Relaxed crystal structures

KLaF4 (P4/mmm), relaxed in r2SCAN:
{"group": "P4/mmm", "cell": {"a": 4.08, "c": 6.163}, "sites": [["K", "1a", 0, 0, 0], ["La", "1d", 0.5, 0.5, 0.5], ["F", "4i", 0, 0.5, 0.2834]]}

KBiF4 (P4/mmm), relaxed in r2SCAN:
{"group": "P4/mmm", "cell": {"a": 3.984, "c": 6.189}, "sites": [["K", "1a", 0, 0, 0], ["Bi", "1d", 0.5, 0.5, 0.5], ["F", "4i", 0, 0.5, 0.2874]]}

KBiF4 (I41/amd), relaxed in r2SCAN:
{"group": "I4_1/amd", "origin": 2, "cell": {"a": 5.903, "c": 11.17}, "sites": [["K", "4a", 0, 0.75, 0.125], ["Bi", "4b", 0, 0.25, 0.375], ["F", "16f", 0.2852, 0, 0]]}

K2ThF6 (P-62m), relaxed in r2SCAN:
{"group": "P-62m", "cell": {"a": 6.56, "c": 3.818}, "sites": [["Th", "1a", 0, 0, 0], ["K", "2d", "1/3", "2/3", 0.5], ["F", "3f", 0.6503, 0, 0], ["F", "3g", 0.2299, 0, 0.5]]}

KPbF3 (R3c), relaxed in r2SCAN:
{"group": "R3c", "cell": {"a": 6.646, "c": 15.061}, "sites": [["Pb", "6a", 0, 0, 0], ["K", "6a", 0, 0, 0.2612], ["F", "18b", 0.0835, 0.3948, 0.0637]]}

KPb2F5 (Imm2), relaxed in r2SCAN:
{"group": "Imm2", "cell": {"a": 4.207, "b": 12.567, "c": 6}, "sites": [["K", "2a", 0, 0, 0], ["Pb", "4d", 0, 0.3235, -0.0548], ["F", "2b", 0, 0.5, 0.7499], ["F", "4d", 0, 0.1678, 0.7259], ["F", "4d", 0, 0.1781, 0.2315]]}

KBi2F7 (R-3m), relaxed in r2SCAN:
{"group": "R-3m", "cell": {"a": 4.131, "c": 34.346}, "sites": [["K", "3b", 0, 0, 0.5], ["Bi", "6c", 0, 0, 0.0668], ["F", "3a", 0, 0, 0], ["F", "6c", 0, 0, 0.1309], ["F", "6c", 0, 0, 0.4159], ["F", "6c", 0, 0, 0.2778]]}
